Relaxed surfaces of NbMn2 (Fd-3m)

Miller indices refer to the conventional cell with roughly a = 7.0 Å. A slab's termination, or an adsorbate's site, needn't be the most stable one. Unless it was free, the lattice is the bulk crystal's, which may come from another functional.

A (110) slab (24 Mn and 12 Nb atoms), relaxed in r2SCAN+rVV10:
36
Lattice="4.9523 0 0 0 6.8546 0 0 0 29.5929" pbc="T T F"
Mn 0 4.047 7.161
Mn 1.232 6.086 8.513
Mn 3.721 6.086 8.513
Nb 0 1.715 8.728
Nb 2.476 3.447 8.719
Mn 2.476 0.892 9.73
Mn 0 4.276 9.731
Nb 0 0.057 11.05
Mn 1.256 2.64 11.076
Mn 3.697 2.64 11.076
Nb 2.476 5.177 11.063
Mn 2.476 0.823 12.247
Mn 0 4.261 12.29
Nb 0 1.743 13.529
Nb 2.476 3.455 13.525
Mn 1.218 6.073 13.51
Mn 3.734 6.073 13.51
Mn 0 4.262 14.726
Mn 2.476 0.835 14.778
Nb 0 0.027 15.979
Mn 1.258 2.646 15.994
Mn 3.694 2.646 15.994
Nb 2.476 5.17 15.975
Mn 2.476 0.834 17.214
Mn 0 4.25 17.257
Nb 0 1.75 18.441
Mn 1.22 6.067 18.428
Mn 3.732 6.067 18.428
Nb 2.476 3.484 18.454
Mn 2.476 0.848 19.773
Mn 0 4.319 19.774
Nb 0 0.02 20.785
Nb 2.476 5.142 20.776
Mn 1.245 2.658 20.991
Mn 3.708 2.658 20.991
Mn 2.476 0.62 22.343

A (110) slab (24 Mn and 12 Nb atoms, net moment 0.6 μB), relaxed in r2SCAN+rVV10 with the first 12 atoms held:
36
Lattice="4.9523 0 0 0 6.8546 0 0 0 28.4209" pbc="T T F"
Mn 2.476 6.805 12.342
Mn 0 3.378 12.386
Nb 0 0.857 13.602
Nb 2.476 2.57 13.602
Mn 1.216 5.19 13.602
Mn 3.736 5.19 13.602
Mn 0 3.378 14.818
Mn 2.476 6.805 14.863
Mn 1.26 1.763 16.079
Mn 3.692 1.763 16.079
Nb 2.476 4.284 16.079
Nb 0 5.998 16.079
Mn 2.476 0.394 7.16
Mn 0 3.039 7.22
Mn 1.228 5.217 8.588
Mn 3.725 5.217 8.588
Nb 0 0.839 8.777
Nb 2.476 2.576 8.829
Mn 2.476 0.004 9.846
Mn 0 3.412 9.802
Nb 0 6.011 11.149
Mn 1.257 1.756 11.177
Mn 3.696 1.756 11.177
Nb 2.476 4.301 11.162
Mn 2.476 6.82 17.324
Mn 0 3.357 17.357
Nb 0 0.857 18.541
Nb 2.476 2.596 18.54
Mn 1.22 5.176 18.499
Mn 3.733 5.176 18.499
Mn 0 3.455 19.895
Mn 2.476 6.792 19.911
Nb 2.476 4.293 20.817
Nb 0 6.025 20.811
Mn 1.245 1.77 21.112
Mn 3.708 1.77 21.112

A (111) slab (24 Mn and 12 Nb atoms), relaxed in r2SCAN+rVV10 with the first 12 atoms held:
36
Lattice="4.9523 0 0 0 8.4564 0 0 0 25.3463" pbc="T T F"
Nb 0 1.175 11.404
Nb 2.476 5.404 11.404
Mn 0 3.931 11.895
Mn 2.476 8.159 11.895
Nb 2.476 2.564 12.408
Nb 0 6.793 12.408
Mn 1.26 0.46 13.942
Mn 3.692 0.46 13.942
Mn 0 2.507 13.866
Mn 1.216 4.688 13.942
Mn 3.736 4.688 13.942
Mn 2.476 6.735 13.866
Mn 2.476 2.628 7.697
Nb 0 3.916 7.655
Mn 0 6.856 7.697
Nb 2.476 8.144 7.655
Nb 0 1.223 8.515
Nb 2.476 5.451 8.515
Mn 2.476 1.23 9.877
Mn 1.262 3.353 9.924
Mn 3.69 3.353 9.924
Mn 0 5.458 9.877
Mn 1.214 7.581 9.924
Mn 3.739 7.581 9.924
Nb 2.476 2.52 15.399
Nb 0 6.749 15.399
Mn 0 1.049 15.935
Mn 2.476 5.277 15.935
Nb 0 3.902 16.406
Nb 2.476 8.13 16.406
Mn 1.231 1.765 18.011
Mn 3.722 1.765 18.011
Mn 2.476 3.803 17.955
Mn 1.246 5.993 18.011
Mn 3.707 5.993 18.011
Mn 0 8.032 17.955

A (100) slab (16 Mn and 8 Nb atoms, net moment 6.5 μB), relaxed in r2SCAN+rVV10 with the first 9 atoms held:
24
Lattice="4.9523 0 0 0 4.9523 0 0 0 27.5831" pbc="T T F"
Mn 1.238 1.26 11.723
Mn 1.238 3.692 11.723
Nb 3.714 2.476 12.531
Mn 2.498 0 13.339
Mn 4.93 0 13.339
Nb 1.238 2.476 14.245
Mn 3.714 1.216 15.151
Mn 3.714 3.736 15.151
Nb 1.238 0 15.958
Nb 1.238 2.476 7.76
Mn 3.714 1.219 8.189
Mn 3.714 3.733 8.189
Nb 1.238 0 9.211
Mn 0.027 2.476 9.95
Mn 2.45 2.476 9.95
Nb 3.714 0 10.816
Mn 0.02 2.476 16.768
Mn 2.456 2.476 16.768
Nb 3.714 0 17.686
Mn 1.238 1.262 18.626
Mn 1.238 3.69 18.626
Nb 3.714 2.476 19.254
Mn 2.517 0 20.281
Mn 4.911 0 20.281

A (311) slab (40 Mn and 20 Nb atoms), relaxed in r2SCAN+rVV10 with the first 22 atoms held:
60
Lattice="8.4564 0 0 -2.656 9.4331 0 0 0 24.5025" pbc="T T F"
Mn 4.066 0.111 10.53
Mn 8.294 0.088 10.493
Mn 7.723 2.424 10.532
Mn 2.738 4.828 10.53
Mn 6.966 4.805 10.493
Mn 6.395 7.141 10.532
Nb 2.023 2.006 10.79
Nb 0.695 6.723 10.79
Mn 6.247 0.685 11.605
Mn 4.919 5.402 11.605
Nb 0.633 4.16 12.371
Nb -0.695 8.877 12.371
Mn -0.162 1.411 12.638
Mn 4.066 1.388 12.6
Mn 3.495 3.724 12.64
Mn -1.49 6.128 12.638
Mn 2.738 6.105 12.6
Mn 2.167 8.441 12.64
Nb 6.251 3.306 12.898
Nb 4.923 8.023 12.898
Mn 2.019 1.985 13.712
Mn 0.691 6.702 13.712
Mn 4.988 2.939 7.246
Mn 3.66 7.656 7.246
Mn 3.539 1.122 8.314
Mn 2.693 3.446 8.338
Mn 7.048 3.483 8.319
Mn 2.211 5.838 8.314
Mn 1.365 8.163 8.338
Mn 5.72 8.2 8.319
Nb 0.609 1.52 8.371
Nb -0.719 6.236 8.371
Nb 6.245 0.756 8.749
Nb 4.917 5.473 8.749
Mn 0.695 4.15 9.523
Mn -0.633 8.866 9.523
Nb 4.879 2.875 10.256
Nb 3.551 7.591 10.256
Nb 6.219 0.729 14.485
Nb 4.891 5.446 14.485
Mn -0.134 2.722 14.741
Mn -1.462 7.439 14.741
Mn 0.578 0.305 14.77
Mn 4.115 2.7 14.779
Mn -0.75 5.022 14.77
Mn 2.787 7.417 14.779
Nb 2.025 4.587 14.957
Nb 0.697 9.304 14.957
Mn 6.286 3.268 15.925
Mn 4.958 7.985 15.925
Nb 1.947 2.076 16.363
Nb 0.619 6.793 16.363
Nb 7.617 1.25 16.927
Mn 4.668 1.486 16.943
Nb 6.289 5.966 16.927
Mn 3.34 6.203 16.943
Mn 4.019 3.98 16.982
Mn 2.691 8.696 16.982
Mn 0.085 4.133 17.071
Mn -1.243 8.85 17.071

A (331) slab (56 Mn and 28 Nb atoms), relaxed in r2SCAN+rVV10 with the first 32 atoms held:
84
Lattice="4.9523 0 0 0 21.1518 0 0 0 25.8466" pbc="T T F"
Nb 2.476 7.134 10.833
Nb 0 17.71 10.833
Mn 2.476 4.292 11.445
Mn 1.216 9.681 11.447
Mn 3.736 9.681 11.447
Mn 0 14.868 11.445
Mn 1.26 20.257 11.447
Mn 3.692 20.257 11.447
Nb 2.476 1.556 12.037
Nb 0 12.132 12.037
Mn 0 7.634 12.205
Mn 2.476 18.21 12.205
Nb 0 3.222 12.438
Nb 2.476 13.798 12.438
Mn 0 0.38 13.05
Mn 1.26 5.769 13.052
Mn 3.692 5.769 13.052
Mn 2.476 10.956 13.05
Mn 1.216 16.345 13.052
Mn 3.736 16.345 13.052
Nb 2.476 8.22 13.642
Nb 0 18.796 13.642
Mn 2.476 3.723 13.81
Mn 0 14.298 13.81
Nb 0 9.886 14.043
Nb 2.476 20.462 14.043
Mn 1.216 1.857 14.657
Mn 3.736 1.857 14.657
Mn 0 7.044 14.655
Mn 1.26 12.433 14.657
Mn 3.692 12.433 14.657
Mn 2.476 17.62 14.655
Mn 0 9.308 7.253
Mn 2.476 19.883 7.253
Nb 0 4.603 7.888
Nb 2.476 15.179 7.888
Mn 0 1.415 7.985
Mn 2.476 11.991 7.985
Mn 1.25 6.996 8.162
Mn 3.703 6.996 8.162
Mn 1.226 17.572 8.162
Mn 3.726 17.572 8.162
Mn 2.476 4.917 8.894
Nb 2.476 9.379 8.929
Mn 0 15.493 8.894
Nb 0 19.955 8.929
Nb 2.476 0.469 9.39
Nb 0 11.045 9.39
Mn 1.208 3.006 9.811
Mn 3.744 3.006 9.811
Mn 0 8.299 9.764
Mn 1.268 13.582 9.811
Mn 3.684 13.582 9.811
Mn 2.476 18.875 9.764
Nb 0 5.48 10.436
Nb 2.476 16.056 10.436
Mn 0 0.992 10.563
Mn 2.476 11.568 10.563
Nb 0 4.312 15.254
Nb 2.476 14.888 15.254
Mn 2.476 10.398 15.445
Mn 0 20.973 15.445
Nb 2.476 5.957 15.622
Nb 0 16.533 15.622
Mn 2.476 3.094 16.322
Mn 1.216 8.543 16.296
Mn 3.736 8.543 16.296
Mn 0 13.67 16.322
Mn 1.26 19.119 16.296
Mn 3.692 19.119 16.296
Nb 2.476 0.382 16.739
Nb 0 10.958 16.739
Nb 0 2.094 17.089
Mn 0 6.471 17.121
Nb 2.476 12.67 17.089
Mn 2.476 17.047 17.121
Mn 1.238 4.519 17.968
Mn 3.714 4.519 17.968
Mn 1.238 15.095 17.968
Mn 3.715 15.095 17.968
Nb 2.476 7.217 18.058
Mn 2.476 10.056 18.06
Nb 0 17.793 18.058
Mn 0 20.632 18.06

A (211) slab (32 Mn and 16 Nb atoms, net moment 0.1 μB), relaxed in r2SCAN+rVV10 with the first 18 atoms held:
48
Lattice="4.9523 0 0 0 12.0452 0 0 0 25.3079" pbc="T T F"
Mn 2.476 5.927 10.819
Mn 0 11.913 10.844
Nb 2.476 1.42 10.872
Nb 2.476 10.454 10.872
Mn 1.26 7.958 11.617
Mn 3.692 7.958 11.617
Mn 0 9.913 12.228
Nb 0 2.395 12.281
Mn 2.476 3.855 12.253
Nb 0 5.406 12.281
Mn 1.216 11.945 13.026
Mn 3.736 11.945 13.026
Mn 2.476 1.855 13.637
Nb 2.476 6.382 13.691
Mn 0 7.841 13.663
Nb 2.476 9.393 13.691
Mn 1.26 3.886 14.436
Mn 3.692 3.886 14.436
Mn 1.229 7.535 7.3
Mn 3.723 7.535 7.3
Mn 0 4.168 7.813
Mn 2.476 9.876 7.785
Nb 2.476 2.47 8.249
Nb 2.476 5.275 8.22
Mn 1.264 11.949 8.761
Mn 3.688 11.949 8.761
Mn 0 1.948 9.291
Mn 2.476 7.909 9.391
Nb 0 9.402 9.434
Nb 0 6.411 9.57
Mn 1.207 3.944 10.198
Mn 3.745 3.944 10.198
Mn 0 5.841 15.023
Nb 0 10.394 15.078
Mn 2.476 11.829 15.098
Nb 0 1.377 15.152
Mn 1.231 7.88 15.806
Mn 3.722 7.88 15.806
Nb 2.476 2.35 16.423
Nb 2.476 5.456 16.471
Mn 2.476 9.77 16.459
Mn 0 3.857 16.636
Mn 1.229 11.795 17.302
Mn 3.723 11.795 17.302
Nb 0 6.446 17.63
Nb 0 9.33 17.787
Mn 0 1.773 18.089
Mn 2.476 7.783 18.21

A (210) slab (32 Mn and 16 Nb atoms, net moment 3 μB), relaxed in r2SCAN+rVV10 with the first 18 atoms held:
48
Lattice="7.0036 0 0 3.5018 7.6973 0 0 0 26.8555" pbc="T T F"
Nb 7.879 2.62 11.288
Mn 3.517 1.422 11.642
Mn 8.739 5.257 11.669
Nb 6.128 0.298 12.068
Mn 5.237 3.036 12.466
Mn 7.019 6.87 12.494
Nb 4.377 5.672 12.847
Mn 1.735 0.611 13.229
Mn 7.019 4.474 13.201
Nb 2.626 3.35 13.627
Mn 8.739 6.088 14.025
Mn 7.019 2.225 14.053
Nb 4.377 1.027 14.407
Mn 5.237 3.664 14.788
Mn 3.517 7.526 14.76
Nb 6.128 6.402 15.186
Mn 1.735 1.443 15.584
Mn 3.517 5.277 15.612
Mn 4.841 1.149 7.614
Mn 7.032 5.503 7.594
Nb 9.879 6.487 7.751
Mn 6.981 2.931 8.263
Nb 4.396 4.072 8.377
Mn 5.374 6.925 8.529
Nb 2.58 1.864 9.14
Mn 6.957 0.742 9.334
Mn 8.702 4.527 9.306
Nb 7.88 7.18 9.792
Mn 5.225 2.22 10.045
Mn 3.543 6.078 10.131
Nb 6.11 4.932 10.537
Mn 3.503 3.809 10.948
Mn 5.219 7.659 10.92
Nb 7.876 4.073 15.958
Mn 3.501 2.894 16.278
Mn 8.742 6.75 16.395
Nb 6.109 1.782 16.75
Mn 3.517 0.661 17.189
Mn 5.205 4.479 17.204
Nb 4.349 7.187 17.449
Mn 6.892 5.929 17.841
Mn 1.74 2.145 17.969
Nb 2.606 4.776 18.12
Nb 4.486 2.726 18.896
Mn 7.008 3.807 18.945
Mn 8.849 7.355 18.898
Mn 6.984 1.284 19.638
Mn 4.818 5.646 19.656
